Relaxed structures from a DFT study of atomic Cl adsorbed on Si-terminated tetragonal WSi2(112) precovered with 14.5 Si per nm²

They can include metastable forms and reference structures, such as a clean host or a free molecule. Learned potentials proposed many of the starting structures, and made any amorphous part.

A slab (Si78W24), relaxed in rev-vdW-DF2 with the first 48 atoms held:
102
Lattice="12.8777 0 0 -3.2607 9.6582 0 0 0 25" pbc="T T F"
Si 3.079 3.092 6
Si 9.518 3.092 6
Si -0.154 6.311 6
Si 6.285 6.311 6
Si 3.051 9.531 6
Si 9.49 9.531 6
Si 5.51 2.3 6.67
Si 11.949 2.3 6.67
Si 2.276 5.519 6.67
Si 8.715 5.519 6.67
Si -0.957 8.739 6.67
Si 5.482 8.739 6.67
W 1.479 1.485 7.322
W 7.918 1.485 7.322
W 4.685 4.705 7.322
W 11.124 4.705 7.322
W 1.451 7.924 7.322
W 7.89 7.924 7.322
Si 3.887 0.671 7.973
Si 10.326 0.671 7.973
Si 0.654 3.89 7.973
Si 7.093 3.89 7.973
Si 3.86 7.109 7.973
Si 10.299 7.109 7.973
Si 3.085 3.098 8.643
Si 9.524 3.098 8.643
Si -0.148 6.317 8.643
Si 6.29 6.317 8.643
Si 3.057 9.537 8.643
Si 9.496 9.537 8.643
W 5.493 2.283 9.294
W 11.932 2.283 9.294
W 2.26 5.503 9.294
W 8.699 5.503 9.294
W -0.973 8.722 9.294
W 5.465 8.722 9.294
Si 1.462 1.468 9.946
Si 7.901 1.468 9.946
Si 4.668 4.688 9.946
Si 11.107 4.688 9.946
Si 1.435 7.907 9.946
Si 7.874 7.907 9.946
Si 3.893 0.676 10.616
Si 10.332 0.676 10.616
Si 0.66 3.896 10.616
Si 7.099 3.896 10.616
Si 3.866 7.115 10.616
Si 10.304 7.115 10.616
W 9.487 9.532 11.236
W 3.085 3.093 11.331
W 9.516 3.084 11.259
W -0.157 6.323 11.274
W 6.281 6.318 11.335
W 3.045 9.515 11.305
Si 5.512 2.258 11.897
Si 11.926 2.279 11.915
Si 2.259 5.501 11.918
Si 8.715 5.509 11.892
Si -1.03 8.748 11.934
Si 5.47 8.713 11.922
Si 1.439 1.463 12.597
Si 4.695 4.711 12.627
Si 11.102 4.68 12.647
Si 7.954 7.995 12.566
Si 7.927 1.461 12.683
Si 1.422 7.931 12.678
W 10.364 0.702 13.232
W 0.649 3.912 13.199
W 7.142 3.874 13.19
W 10.32 7.097 13.246
W 3.872 0.709 13.255
W 3.835 7.117 13.32
Si 9.564 3.118 13.85
Si -0.205 6.252 13.811
Si 6.339 6.226 13.947
Si 3.015 9.518 13.934
Si 2.973 3.073 13.977
Si -0.501 1.839 14.465
Si 5.436 2.579 14.486
Si 8.749 5.495 14.488
Si -0.817 8.556 14.532
Si 5.385 9.059 14.488
Si 2.069 5.704 14.581
Si 8.838 8.756 14.769
Si 2.68 1.244 15.596
Si -0.473 4.121 15.654
Si 4.783 6.01 15.715
Si 9.668 1.468 15.8
Si 7.777 3.295 15.792
Si -2.031 6.096 15.84
Si 4.929 0.451 15.979
Si 7.209 7.252 16.034
Si 3.441 7.932 16.058
Si 3.804 3.847 16.174
Si 0.471 0.532 16.304
Si 1.326 7.015 16.746
Si 1.59 4.723 16.825
Si 8.653 5.398 16.908
Si -0.859 8.046 16.891
Si 5.537 8.955 16.884
Si 11.703 2.216 16.979
Si 5.694 2.514 16.951

A slab (Si78W24), relaxed in rev-vdW-DF2 with the first 48 atoms held:
102
Lattice="12.8777 0 0 -3.2607 9.6582 0 0 0 25" pbc="T T F"
Si 3.079 3.092 6
Si 9.518 3.092 6
Si -0.154 6.311 6
Si 6.285 6.311 6
Si 3.051 9.531 6
Si 9.49 9.531 6
Si 5.51 2.3 6.67
Si 11.949 2.3 6.67
Si 2.276 5.519 6.67
Si 8.715 5.519 6.67
Si -0.957 8.739 6.67
Si 5.482 8.739 6.67
W 1.479 1.485 7.322
W 7.918 1.485 7.322
W 4.685 4.705 7.322
W 11.124 4.705 7.322
W 1.451 7.924 7.322
W 7.89 7.924 7.322
Si 3.887 0.671 7.973
Si 10.326 0.671 7.973
Si 0.654 3.89 7.973
Si 7.093 3.89 7.973
Si 3.86 7.109 7.973
Si 10.299 7.109 7.973
Si 3.085 3.098 8.643
Si 9.524 3.098 8.643
Si -0.148 6.317 8.643
Si 6.29 6.317 8.643
Si 3.057 9.537 8.643
Si 9.496 9.537 8.643
W 5.493 2.283 9.294
W 11.932 2.283 9.294
W 2.26 5.503 9.294
W 8.699 5.503 9.294
W -0.973 8.722 9.294
W 5.465 8.722 9.294
Si 1.462 1.468 9.946
Si 7.901 1.468 9.946
Si 4.668 4.688 9.946
Si 11.107 4.688 9.946
Si 1.435 7.907 9.946
Si 7.874 7.907 9.946
Si 3.893 0.676 10.616
Si 10.332 0.676 10.616
Si 0.66 3.896 10.616
Si 7.099 3.896 10.616
Si 3.866 7.115 10.616
Si 10.304 7.115 10.616
W 9.488 9.535 11.239
W 3.075 3.068 11.3
W 9.508 3.086 11.271
W -0.147 6.322 11.283
W 3.048 9.519 11.31
W 6.298 6.318 11.365
Si 5.486 2.258 11.91
Si 11.928 2.285 11.902
Si 2.257 5.495 11.912
Si 8.723 5.508 11.891
Si 5.471 8.724 11.908
Si -1.022 8.74 11.951
Si 4.675 4.679 12.449
Si 7.981 7.981 12.548
Si 11.11 4.686 12.646
Si 1.431 1.442 12.668
Si 7.923 1.476 12.683
Si 1.443 7.923 12.658
W 10.345 0.69 13.241
W 0.652 3.947 13.208
W 7.086 3.91 13.243
W 10.321 7.08 13.242
W 3.887 0.659 13.333
W 3.913 7.039 13.282
Si -0.187 6.273 13.838
Si 2.978 3.098 13.934
Si 9.565 3.083 13.86
Si 3.068 9.536 13.931
Si 6.363 6.354 13.995
Si -0.503 1.901 14.411
Si 5.753 2.21 14.528
Si 8.825 5.402 14.493
Si 5.562 8.82 14.514
Si 2.139 5.702 14.591
Si -0.836 8.553 14.594
Si 8.844 8.767 14.743
Si 4.715 4.809 14.838
Si -0.318 4.242 15.743
Si 9.767 1.401 15.835
Si 2.804 1.482 15.756
Si 10.773 6.024 15.845
Si 3.567 8.056 15.802
Si 7.877 3.199 15.862
Si 4.837 0.057 15.999
Si 7.336 7.291 16.035
Si 0.569 0.571 16.18
Si 3.824 3.586 16.723
Si 0.718 7.557 16.68
Si 5.834 2.14 16.926
Si 11.827 2.217 16.919
Si 1.639 5.313 16.882
Si 8.618 5.347 16.936
Si -1.528 8.105 16.93
Si 5.637 8.874 16.941

A slab (Si78W24), relaxed in rev-vdW-DF2 with the first 48 atoms held:
102
Lattice="12.8777 0 0 -3.2607 9.6582 0 0 0 25" pbc="T T F"
Si 3.079 3.092 6
Si 9.518 3.092 6
Si -0.154 6.311 6
Si 6.285 6.311 6
Si 3.051 9.531 6
Si 9.49 9.531 6
Si 5.51 2.3 6.67
Si 11.949 2.3 6.67
Si 2.276 5.519 6.67
Si 8.715 5.519 6.67
Si -0.957 8.739 6.67
Si 5.482 8.739 6.67
W 1.479 1.485 7.322
W 7.918 1.485 7.322
W 4.685 4.705 7.322
W 11.124 4.705 7.322
W 1.451 7.924 7.322
W 7.89 7.924 7.322
Si 3.887 0.671 7.973
Si 10.326 0.671 7.973
Si 0.654 3.89 7.973
Si 7.093 3.89 7.973
Si 3.86 7.109 7.973
Si 10.299 7.109 7.973
Si 3.085 3.098 8.643
Si 9.524 3.098 8.643
Si -0.148 6.317 8.643
Si 6.29 6.317 8.643
Si 3.057 9.537 8.643
Si 9.496 9.537 8.643
W 5.493 2.283 9.294
W 11.932 2.283 9.294
W 2.26 5.503 9.294
W 8.699 5.503 9.294
W -0.973 8.722 9.294
W 5.465 8.722 9.294
Si 1.462 1.468 9.946
Si 7.901 1.468 9.946
Si 4.668 4.688 9.946
Si 11.107 4.688 9.946
Si 1.435 7.907 9.946
Si 7.874 7.907 9.946
Si 3.893 0.676 10.616
Si 10.332 0.676 10.616
Si 0.66 3.896 10.616
Si 7.099 3.896 10.616
Si 3.866 7.115 10.616
Si 10.304 7.115 10.616
W 9.487 9.534 11.239
W 3.08 3.081 11.301
W 9.508 3.087 11.281
W -0.149 6.311 11.276
W 3.052 9.516 11.312
W 6.291 6.318 11.377
Si 5.495 2.263 11.913
Si 11.931 2.274 11.906
Si 2.255 5.5 11.916
Si 8.716 5.509 11.907
Si -1.024 8.745 11.937
Si 5.47 8.726 11.906
Si 4.691 4.676 12.484
Si 1.438 1.453 12.613
Si 11.114 4.681 12.647
Si 7.987 7.991 12.566
Si 7.93 1.471 12.661
Si 1.413 7.932 12.666
W 10.343 0.697 13.245
W 0.653 3.91 13.211
W 3.878 0.679 13.288
W 7.095 3.9 13.262
W 3.893 7.08 13.325
W 10.333 7.086 13.253
Si -0.174 6.256 13.814
Si 3.006 3.114 13.894
Si 9.542 3.071 13.864
Si 3.041 9.512 13.928
Si 6.403 6.338 14.011
Si -0.501 1.849 14.45
Si 5.759 2.162 14.546
Si 8.916 5.375 14.52
Si -0.785 8.542 14.533
Si 5.59 8.791 14.501
Si 2.06 5.755 14.632
Si 8.859 8.739 14.79
Si 4.622 4.978 14.863
Si 2.628 1.446 15.582
Si -0.41 4.132 15.686
Si 9.683 1.386 15.812
Si 7.817 3.221 15.886
Si -1.922 6.173 15.885
Si 3.406 8.107 15.906
Si 4.617 0.123 16.009
Si 7.319 7.288 16.067
Si 0.481 0.576 16.255
Si 3.78 3.478 16.491
Si 1.686 4.689 16.842
Si 1.487 6.987 16.827
Si 8.71 5.404 16.924
Si -0.622 8.158 16.933
Si 5.55 8.856 16.897
Si 5.75 2.132 16.986
Si 11.707 2.21 16.971

A slab (ClSi78W24), relaxed in rev-vdW-DF2 with the first 48 atoms held:
103
Lattice="12.8777 0 0 -3.2607 9.6582 0 0 0 27.5" pbc="T T F"
Si 3.079 3.092 6
Si 9.518 3.092 6
Si -0.154 6.311 6
Si 6.285 6.311 6
Si 3.051 9.531 6
Si 9.49 9.531 6
Si 5.51 2.3 6.67
Si 11.949 2.3 6.67
Si 2.276 5.519 6.67
Si 8.715 5.519 6.67
Si -0.957 8.739 6.67
Si 5.482 8.739 6.67
W 1.479 1.485 7.322
W 7.918 1.485 7.322
W 4.685 4.705 7.322
W 11.124 4.705 7.322
W 1.451 7.924 7.322
W 7.89 7.924 7.322
Si 3.887 0.671 7.973
Si 10.326 0.671 7.973
Si 0.654 3.89 7.973
Si 7.093 3.89 7.973
Si 3.86 7.109 7.973
Si 10.299 7.109 7.973
Si 3.085 3.098 8.643
Si 9.524 3.098 8.643
Si -0.148 6.317 8.643
Si 6.29 6.317 8.643
Si 3.057 9.537 8.643
Si 9.496 9.537 8.643
W 5.493 2.283 9.294
W 11.932 2.283 9.294
W 2.26 5.503 9.294
W 8.699 5.503 9.294
W -0.973 8.722 9.294
W 5.465 8.722 9.294
Si 1.462 1.468 9.946
Si 7.901 1.468 9.946
Si 4.668 4.688 9.946
Si 11.107 4.688 9.946
Si 1.435 7.907 9.946
Si 7.874 7.907 9.946
Si 3.893 0.676 10.616
Si 10.332 0.676 10.616
Si 0.66 3.896 10.616
Si 7.099 3.896 10.616
Si 3.866 7.115 10.616
Si 10.304 7.115 10.616
W 9.486 9.535 11.239
W 3.087 3.092 11.328
W 9.515 3.083 11.26
W -0.162 6.326 11.291
W 6.284 6.314 11.331
W 3.041 9.514 11.307
Si 5.505 2.255 11.892
Si 11.921 2.288 11.903
Si 2.264 5.5 11.926
Si 8.714 5.502 11.888
Si -1.03 8.744 11.931
Si 5.469 8.711 11.918
Si 1.441 1.473 12.579
Si 4.691 4.709 12.629
Si 7.948 8 12.557
Si 7.927 1.458 12.675
Si 11.1 4.685 12.651
Si 1.426 7.934 12.674
W 10.355 0.699 13.231
W 0.648 3.93 13.211
W 7.136 3.862 13.189
W 3.861 0.699 13.268
W 3.847 7.116 13.313
W 10.303 7.097 13.265
Si 9.563 3.117 13.848
Si -0.228 6.284 13.835
Si 6.333 6.231 13.927
Si 3.007 9.506 13.929
Si 2.959 3.053 13.971
Si -0.495 1.843 14.401
Si 5.439 2.542 14.481
Si 8.686 5.51 14.482
Si -1.012 8.701 14.543
Si 5.373 9.066 14.487
Si 2.005 5.846 14.587
Si 8.78 8.707 14.794
Si 2.7 1.282 15.637
Si -0.555 4.059 15.614
Si 4.801 5.982 15.7
Si 9.668 1.452 15.795
Si 7.77 3.268 15.788
Si 10.801 5.987 15.809
Si 4.919 0.383 15.998
Si 3.849 3.816 16.142
Si 7.19 7.221 16.055
Si 3.499 7.912 16.067
Si 0.423 0.6 16.168
Si 1.588 4.543 16.711
Si -0.582 7.684 16.657
Si 5.695 2.465 16.949
Si 8.629 5.372 16.911
Si 5.557 8.948 16.889
Si 11.672 2.198 17.02
Si 1.588 6.819 16.977
Cl -1.217 8.523 18.491

A slab (ClSi78W24), relaxed in rev-vdW-DF2 with the first 48 atoms held:
103
Lattice="12.8777 0 0 -3.2607 9.6582 0 0 0 27.5" pbc="T T F"
Si 3.079 3.092 6
Si 9.518 3.092 6
Si -0.154 6.311 6
Si 6.285 6.311 6
Si 3.051 9.531 6
Si 9.49 9.531 6
Si 5.51 2.3 6.67
Si 11.949 2.3 6.67
Si 2.276 5.519 6.67
Si 8.715 5.519 6.67
Si -0.957 8.739 6.67
Si 5.482 8.739 6.67
W 1.479 1.485 7.322
W 7.918 1.485 7.322
W 4.685 4.705 7.322
W 11.124 4.705 7.322
W 1.451 7.924 7.322
W 7.89 7.924 7.322
Si 3.887 0.671 7.973
Si 10.326 0.671 7.973
Si 0.654 3.89 7.973
Si 7.093 3.89 7.973
Si 3.86 7.109 7.973
Si 10.299 7.109 7.973
Si 3.085 3.098 8.643
Si 9.524 3.098 8.643
Si -0.148 6.317 8.643
Si 6.29 6.317 8.643
Si 3.057 9.537 8.643
Si 9.496 9.537 8.643
W 5.493 2.283 9.294
W 11.932 2.283 9.294
W 2.26 5.503 9.294
W 8.699 5.503 9.294
W -0.973 8.722 9.294
W 5.465 8.722 9.294
Si 1.462 1.468 9.946
Si 7.901 1.468 9.946
Si 4.668 4.688 9.946
Si 11.107 4.688 9.946
Si 1.435 7.907 9.946
Si 7.874 7.907 9.946
Si 3.893 0.676 10.616
Si 10.332 0.676 10.616
Si 0.66 3.896 10.616
Si 7.099 3.896 10.616
Si 3.866 7.115 10.616
Si 10.304 7.115 10.616
W 9.49 9.532 11.227
W 3.081 3.09 11.327
W 9.515 3.079 11.258
W -0.153 6.325 11.277
W 6.284 6.319 11.324
W 3.041 9.52 11.32
Si 5.507 2.26 11.906
Si 11.927 2.278 11.909
Si 2.259 5.504 11.915
Si 8.722 5.502 11.883
Si -1.026 8.748 11.931
Si 5.469 8.717 11.918
Si 1.438 1.463 12.618
Si 4.694 4.712 12.636
Si 11.107 4.676 12.648
Si 7.96 7.995 12.561
Si 7.917 1.46 12.706
Si 1.428 7.934 12.701
W 10.37 0.7 13.222
W 0.648 3.911 13.187
W 7.143 3.883 13.187
W 10.323 7.093 13.219
W 3.866 0.71 13.285
W 3.86 7.117 13.322
Si 9.572 3.118 13.85
Si -0.192 6.265 13.83
Si 6.371 6.256 13.917
Si 2.974 3.156 13.984
Si 3.012 9.532 13.969
Si -0.514 1.867 14.456
Si 5.4 2.639 14.492
Si 8.749 5.508 14.476
Si 2.113 5.67 14.547
Si -0.866 8.58 14.521
Si 5.404 9.043 14.484
Si 8.891 8.798 14.725
Si 2.647 1.372 15.597
Si -0.344 4.239 15.696
Si 4.877 5.931 15.7
Si 9.711 1.476 15.803
Si 7.782 3.286 15.794
Si -2.044 6.093 15.809
Si 4.787 0.428 16.022
Si 7.272 7.256 16.006
Si 3.629 7.844 16.06
Si 0.54 0.475 16.343
Si 3.725 3.894 16.302
Si 1.628 5.246 16.83
Si 11.796 2.235 16.906
Si 5.656 2.49 16.92
Si 8.663 5.394 16.902
Si -1.033 8.101 16.853
Si 5.643 8.95 16.89
Si 1.437 7.747 17.141
Cl 1.98 8.385 19.074

A slab (ClSi78W24), relaxed in rev-vdW-DF2 with the first 48 atoms held:
103
Lattice="12.8777 0 0 -3.2607 9.6582 0 0 0 27.5" pbc="T T F"
Si 3.079 3.092 6
Si 9.518 3.092 6
Si -0.154 6.311 6
Si 6.285 6.311 6
Si 3.051 9.531 6
Si 9.49 9.531 6
Si 5.51 2.3 6.67
Si 11.949 2.3 6.67
Si 2.276 5.519 6.67
Si 8.715 5.519 6.67
Si -0.957 8.739 6.67
Si 5.482 8.739 6.67
W 1.479 1.485 7.322
W 7.918 1.485 7.322
W 4.685 4.705 7.322
W 11.124 4.705 7.322
W 1.451 7.924 7.322
W 7.89 7.924 7.322
Si 3.887 0.671 7.973
Si 10.326 0.671 7.973
Si 0.654 3.89 7.973
Si 7.093 3.89 7.973
Si 3.86 7.109 7.973
Si 10.299 7.109 7.973
Si 3.085 3.098 8.643
Si 9.524 3.098 8.643
Si -0.148 6.317 8.643
Si 6.29 6.317 8.643
Si 3.057 9.537 8.643
Si 9.496 9.537 8.643
W 5.493 2.283 9.294
W 11.932 2.283 9.294
W 2.26 5.503 9.294
W 8.699 5.503 9.294
W -0.973 8.722 9.294
W 5.465 8.722 9.294
Si 1.462 1.468 9.946
Si 7.901 1.468 9.946
Si 4.668 4.688 9.946
Si 11.107 4.688 9.946
Si 1.435 7.907 9.946
Si 7.874 7.907 9.946
Si 3.893 0.676 10.616
Si 10.332 0.676 10.616
Si 0.66 3.896 10.616
Si 7.099 3.896 10.616
Si 3.866 7.115 10.616
Si 10.304 7.115 10.616
W 9.483 9.532 11.231
W 3.08 3.087 11.326
W 9.517 3.083 11.262
W -0.158 6.325 11.272
W 6.292 6.316 11.336
W 3.044 9.526 11.306
Si 5.51 2.265 11.9
Si 11.921 2.271 11.924
Si 2.265 5.491 11.917
Si 8.709 5.517 11.89
Si 5.48 8.72 11.931
Si -1.031 8.753 11.928
Si 1.436 1.472 12.597
Si 4.7 4.706 12.627
Si 11.104 4.676 12.637
Si 7.947 7.993 12.583
Si 7.903 1.45 12.719
Si 1.436 7.936 12.662
W 0.649 3.915 13.195
W 7.142 3.886 13.2
W 3.869 7.115 13.224
W 10.335 7.103 13.235
W 3.864 0.719 13.26
W 10.347 0.696 13.267
Si 9.553 3.103 13.842
Si -0.207 6.253 13.801
Si 2.959 3.117 13.998
Si 6.332 6.224 14.009
Si 2.987 9.469 13.952
Si -0.506 1.873 14.48
Si 5.418 2.6 14.481
Si 8.829 5.447 14.478
Si -0.829 8.571 14.517
Si 5.285 9.002 14.509
Si 2.069 5.874 14.567
Si 8.889 8.784 14.747
Si 2.694 1.239 15.586
Si 4.514 6.106 15.587
Si -0.345 4.246 15.688
Si 9.776 1.508 15.827
Si 7.791 3.291 15.812
Si -2.008 6.126 15.849
Si 4.901 0.364 15.974
Si 7.367 7.286 15.994
Si 3.758 3.904 16.224
Si 0.517 0.525 16.329
Si 1.644 5.092 16.84
Si 5.771 8.961 16.808
Si 5.672 2.476 16.924
Si 8.687 5.41 16.904
Si 1.531 7.519 16.902
Si -0.888 8.119 16.892
Si 11.814 2.293 16.951
Si 3.928 7.562 17.403
Cl 4.336 6.585 19.218

A slab (Si78W24), relaxed in rev-vdW-DF2 with the first 48 atoms held:
102
Lattice="12.8777 0 0 -3.2607 9.6582 0 0 0 27.5" pbc="T T F"
Si 3.079 3.092 6
Si 9.518 3.092 6
Si -0.154 6.311 6
Si 6.285 6.311 6
Si 3.051 9.531 6
Si 9.49 9.531 6
Si 5.51 2.3 6.67
Si 11.949 2.3 6.67
Si 2.276 5.519 6.67
Si 8.715 5.519 6.67
Si -0.957 8.739 6.67
Si 5.482 8.739 6.67
W 1.479 1.485 7.322
W 7.918 1.485 7.322
W 4.685 4.705 7.322
W 11.124 4.705 7.322
W 1.451 7.924 7.322
W 7.89 7.924 7.322
Si 3.887 0.671 7.973
Si 10.326 0.671 7.973
Si 0.654 3.89 7.973
Si 7.093 3.89 7.973
Si 3.86 7.109 7.973
Si 10.299 7.109 7.973
Si 3.085 3.098 8.643
Si 9.524 3.098 8.643
Si -0.148 6.317 8.643
Si 6.29 6.317 8.643
Si 3.057 9.537 8.643
Si 9.496 9.537 8.643
W 5.493 2.283 9.294
W 11.932 2.283 9.294
W 2.26 5.503 9.294
W 8.699 5.503 9.294
W -0.973 8.722 9.294
W 5.465 8.722 9.294
Si 1.462 1.468 9.946
Si 7.901 1.468 9.946
Si 4.668 4.688 9.946
Si 11.107 4.688 9.946
Si 1.435 7.907 9.946
Si 7.874 7.907 9.946
Si 3.893 0.676 10.616
Si 10.332 0.676 10.616
Si 0.66 3.896 10.616
Si 7.099 3.896 10.616
Si 3.866 7.115 10.616
Si 10.304 7.115 10.616
W 9.485 9.53 11.229
W 3.08 3.086 11.318
W 9.517 3.084 11.261
W -0.158 6.324 11.27
W 6.292 6.319 11.339
W 3.044 9.524 11.302
Si 5.513 2.266 11.898
Si 11.919 2.268 11.92
Si 2.266 5.489 11.91
Si 8.709 5.519 11.893
Si 5.483 8.718 11.93
Si -1.03 8.754 11.929
Si 1.439 1.469 12.605
Si 4.701 4.706 12.629
Si 11.102 4.673 12.642
Si 7.948 7.987 12.588
Si 7.898 1.445 12.73
Si 1.433 7.934 12.67
W 0.651 3.913 13.187
W 7.145 3.89 13.201
W 3.871 7.108 13.224
W 10.345 7.101 13.239
W 3.868 0.726 13.255
W 10.352 0.695 13.26
Si -0.197 6.252 13.806
Si 9.558 3.087 13.853
Si 2.967 3.133 13.989
Si 6.292 6.207 14.038
Si 2.982 9.459 13.959
Si -0.498 1.864 14.47
Si 5.415 2.614 14.479
Si 8.845 5.438 14.471
Si 2.089 5.804 14.535
Si -0.799 8.571 14.518
Si 5.281 8.996 14.487
Si 8.901 8.784 14.744
Si 2.717 1.274 15.586
Si -0.333 4.247 15.681
Si 4.447 6.227 15.675
Si 7.811 3.297 15.822
Si 9.773 1.463 15.858
Si -1.987 6.129 15.852
Si 4.918 0.386 15.992
Si 7.347 7.315 15.991
Si 3.773 3.95 16.224
Si 0.553 0.517 16.316
Si 1.663 5.133 16.825
Si 5.664 8.916 16.798
Si 11.839 2.28 16.929
Si 5.679 2.512 16.917
Si 8.69 5.437 16.886
Si -0.799 8.093 16.883
Si 1.655 7.569 16.982
Si 3.98 7.417 17.745
